Relaxed point defects in SiC (P63mc)

Each is one defect in a periodic cell, named by the atoms that it adds and removes. Nearby atoms may have rearranged, and its site needn't be the most stable one. Unless it was free, the lattice is the bulk crystal's, which may come from another functional.

One interstitial Cl atom (C48ClSi48, charge -1), loosely relaxed in r2SCAN:
97
Lattice="0 0 10.0766 9.2328 5.3306 0 0 10.6611 0" pbc="T T T"
Si 3.084 5.32 0.007
Si 6.159 5.341 0.006
Si 4.605 7.994 0.007
Si 6.15 10.672 0.007
Si 9.225 10.651 0.007
Si 7.704 13.325 0.006
C 1.538 2.783 1.779
C 9.129 5.27 1.779
C 3.177 10.602 1.783
C 4.665 2.693 1.862
C 3.093 5.333 1.891
C 6.144 5.341 1.892
C 1.539 7.936 1.862
C 4.611 7.977 1.891
C 7.641 8.027 1.862
C 6.166 10.673 1.891
C 9.214 10.666 1.892
C 7.698 13.311 1.891
Si 4.623 4.448 2.522
Si 7.672 4.429 2.492
Si 1.537 4.465 2.492
Si 3.079 7.092 2.522
Si 6.142 7.11 2.522
Si 9.161 7.147 2.475
Si 1.539 9.693 2.477
Si 4.636 9.759 2.493
Si 7.681 9.782 2.522
Si 6.165 12.441 2.522
Si 9.229 12.426 2.522
Si 3.143 12.474 2.476
Cl 1.527 0.89 3.367
C 7.685 4.436 4.401
C 1.537 4.451 4.401
C 4.642 4.459 4.416
C 3.082 7.069 4.416
C 6.122 7.12 4.417
C 4.625 9.766 4.403
C 7.664 9.795 4.417
C 9.229 12.404 4.417
C 6.185 12.45 4.415
C 9.063 7.205 4.526
C 1.542 9.581 4.521
C 3.241 12.529 4.521
Si 3.09 5.31 5.032
Si 6.164 5.349 5.032
Si 4.594 7.991 5.032
Si 9.219 10.643 5.032
Si 6.146 10.681 5.032
Si 7.716 13.323 5.031
Si 1.538 2.696 5.067
Si 9.205 5.315 5.066
Si 1.541 7.877 5.097
Si 7.589 8.056 5.1
Si 3.107 10.643 5.068
Si 4.717 13.382 5.098
C 1.539 2.674 6.949
C 3.082 5.321 6.921
C 6.159 5.338 6.921
C 4.607 7.995 6.922
C 3.086 10.655 6.949
C 6.15 10.669 6.921
C 9.227 10.652 6.921
C 7.703 13.325 6.92
C 9.224 15.986 6.948
C 1.539 7.945 6.965
C 7.649 8.021 6.968
C 4.66 13.35 6.966
Si 3.098 3.555 7.558
Si 6.185 3.57 7.576
Si 1.539 6.184 7.576
Si 4.617 6.218 7.555
Si 7.683 6.235 7.558
Si 0.008 8.865 7.558
Si 3.07 8.865 7.559
Si 6.125 8.902 7.577
Si 9.213 8.885 7.558
Si 1.539 11.548 7.561
Si 7.694 11.549 7.555
Si 4.628 11.565 7.559
C 3.1 3.559 9.435
C 4.617 6.219 9.449
C 7.679 6.235 9.436
C 0.007 8.862 9.435
C 3.072 8.862 9.436
C 9.212 8.889 9.435
C 1.54 11.549 9.443
C 7.694 11.55 9.449
C 4.632 11.566 9.436
C 6.181 3.569 9.459
C 1.539 6.187 9.459
C 6.129 8.9 9.459
Si 1.539 2.69 10.036
Si 9.211 5.317 10.036
Si 3.099 10.648 10.037
Si 4.636 2.677 10.061
Si 1.539 7.971 10.061
Si 7.673 8.008 10.061

One interstitial Cl atom (C48ClSi48, charge +1), loosely relaxed in r2SCAN:
97
Lattice="0 0 10.0766 9.2328 5.3306 0 0 10.6611 0" pbc="T T T"
Si 1.53 2.65 0.002
Si 0.003 5.331 0.016
Si 3.072 5.325 0.016
Si 4.62 7.993 0.012
Si 6.159 10.668 0.016
Si 4.618 13.324 0.016
Si 7.704 13.343 0.002
Cl 8.723 5.627 0.957
C 1.531 2.638 1.912
C 0.004 5.33 1.899
C 3.075 5.324 1.894
C 6.163 5.321 1.928
C 1.543 7.999 1.895
C 4.624 7.991 1.894
C 7.707 7.992 1.927
C 3.079 10.656 1.896
C 6.161 10.667 1.893
C 4.619 13.324 1.9
C 7.713 13.347 1.912
Si 1.539 4.442 2.525
Si 4.603 4.438 2.529
Si 0.008 7.104 2.536
Si 3.088 7.095 2.519
Si 6.156 7.106 2.544
Si 4.634 9.768 2.519
Si 7.691 9.783 2.528
C 0.056 10.625 2.5
Si 3.083 12.431 2.537
Si 6.154 12.436 2.525
Si 1.631 9.719 2.638
Si 0.024 1.852 2.726
Si 7.638 15.043 2.726
C 4.6 4.43 4.415
C 1.54 4.452 4.416
C 0.003 7.111 4.43
C 3.092 7.097 4.41
C 6.164 7.102 4.435
C 4.632 9.764 4.409
C 7.696 9.792 4.415
C 3.076 12.432 4.431
C 6.148 12.432 4.417
C 1.579 9.75 4.516
C 0.007 1.826 4.569
C 7.653 15.073 4.57
Si 0.003 5.333 5.048
Si 3.079 5.328 5.044
Si 4.623 7.992 5.044
Si 6.158 10.661 5.043
Si 4.617 13.323 5.049
Si 1.564 2.702 5.072
Si 6.109 5.322 5.061
Si 1.565 7.965 5.052
Si 7.68 8.04 5.059
Si 0.008 10.656 5.091
Si 3.12 10.654 5.052
Si 7.675 13.287 5.073
C 1.568 2.706 6.928
C 0.005 5.325 6.939
C 3.081 5.327 6.936
C 6.105 5.319 6.909
C 1.575 7.954 6.912
C 4.62 7.994 6.935
C 7.679 8.046 6.908
C 3.132 10.651 6.912
C 6.161 10.66 6.936
C 4.623 13.324 6.94
C 7.673 13.281 6.929
C 0.013 10.652 7.037
Si 7.582 6.285 7.435
Si 0.011 8.735 7.478
Si 1.674 11.616 7.479
Si 0.005 3.554 7.564
Si 3.101 3.567 7.584
Si 1.549 6.194 7.576
Si 4.6 6.223 7.575
Si 3.09 8.878 7.56
Si 6.144 8.897 7.575
Si 7.696 11.524 7.584
Si 4.645 11.553 7.576
Si 6.157 14.211 7.564
Si 0.048 10.636 9.125
C 7.583 6.285 9.242
C 0.022 8.801 9.33
C 1.626 11.577 9.329
C 0.003 3.549 9.458
C 3.08 3.551 9.476
C 1.543 6.214 9.468
C 4.6 6.218 9.468
C 3.086 8.882 9.452
C 6.15 8.899 9.468
C 4.626 11.551 9.468
C 7.699 11.551 9.476
C 6.161 14.216 9.458
Si 6.139 5.329 10.065
Si 1.551 7.998 10.071
Si 7.688 8.011 10.064
Si 3.083 10.651 10.071

One interstitial Cl atom (C48ClSi48, atomic moments summing to 0.4 μB), loosely relaxed in r2SCAN:
97
Lattice="0 0 10.0766 9.2328 5.3306 0 0 10.6611 0" pbc="T T T"
Si 1.542 2.68 0.004
Si 4.63 2.686 0.009
Si 0.004 5.333 0.008
Si 3.081 5.33 0.008
Si 6.144 5.353 0.007
Si 4.628 8.006 0.001
Si 7.684 8.02 0.007
Si 6.172 10.684 0.009
Si 7.696 13.341 0.004
Si 1.608 9.745 1.606
C 9.116 5.415 1.692
C 1.565 7.904 1.778
C 3.187 10.708 1.768
C 1.539 2.667 1.898
C 4.623 2.681 1.895
C 0.005 5.34 1.894
C 3.082 5.33 1.892
C 6.132 5.349 1.892
C 4.62 8.01 1.891
C 7.679 8.031 1.891
C 6.174 10.681 1.893
C 7.706 13.348 1.898
Si 1.541 4.449 2.519
Si 4.61 4.451 2.52
Si 7.68 4.48 2.493
Si 0.024 7.127 2.506
Si 3.078 7.112 2.505
Si 6.15 7.124 2.52
Si 9.204 7.124 2.493
Si 4.624 9.794 2.503
Si 7.698 9.795 2.52
Si 3.085 12.426 2.505
Si 6.161 12.454 2.52
Cl 1.07 10.097 3.492
C 1.539 4.451 4.41
C 4.611 4.45 4.411
C 7.685 4.478 4.439
C 0.023 7.141 4.418
C 3.076 7.116 4.414
C 6.152 7.126 4.412
C 9.207 7.122 4.441
C 4.622 9.793 4.413
C 7.699 9.798 4.41
C 3.075 12.422 4.419
C 6.16 12.457 4.411
Si 1.533 2.673 5.033
Si 4.622 2.679 5.035
Si 0.005 5.344 5.034
Si 3.079 5.331 5.034
Si 6.136 5.351 5.042
Si 4.62 8.011 5.03
Si 7.681 8.029 5.043
C 1.613 9.747 5.033
Si 6.17 10.684 5.033
Si 7.698 13.351 5.033
Si 1.563 7.914 5.177
Si 3.179 10.705 5.186
Si 9.141 5.397 5.253
C 1.541 2.685 6.916
C 4.626 2.686 6.921
C 0.002 5.338 6.92
C 3.081 5.334 6.92
C 6.143 5.351 6.925
C 4.625 8.008 6.915
C 7.684 8.024 6.925
C 6.169 10.682 6.919
C 7.694 13.341 6.916
C 1.548 7.956 7.027
C 3.134 10.7 7.032
C 9.183 5.377 7.07
Si 1.553 0.93 7.576
Si 3.086 3.563 7.558
Si 6.161 3.578 7.558
Si 1.544 6.179 7.584
Si 4.609 6.233 7.559
Si 7.636 6.272 7.591
Si 3.106 8.885 7.573
Si 6.154 8.912 7.56
Si 9.23 8.896 7.559
Si 4.67 11.593 7.584
Si 7.706 11.564 7.557
Si 9.22 14.209 7.576
C 1.554 0.932 9.429
C 1.545 6.176 9.439
C 7.638 6.269 9.434
C 3.115 8.88 9.431
C 4.674 11.594 9.438
C 9.216 14.206 9.428
C 3.089 3.56 9.456
C 6.163 3.579 9.456
C 4.608 6.23 9.454
C 6.157 8.914 9.455
C 9.231 8.892 9.457
C 7.71 11.563 9.455
Si 9.196 5.369 9.95
Si 1.547 7.959 9.984
Si 3.132 10.698 9.982
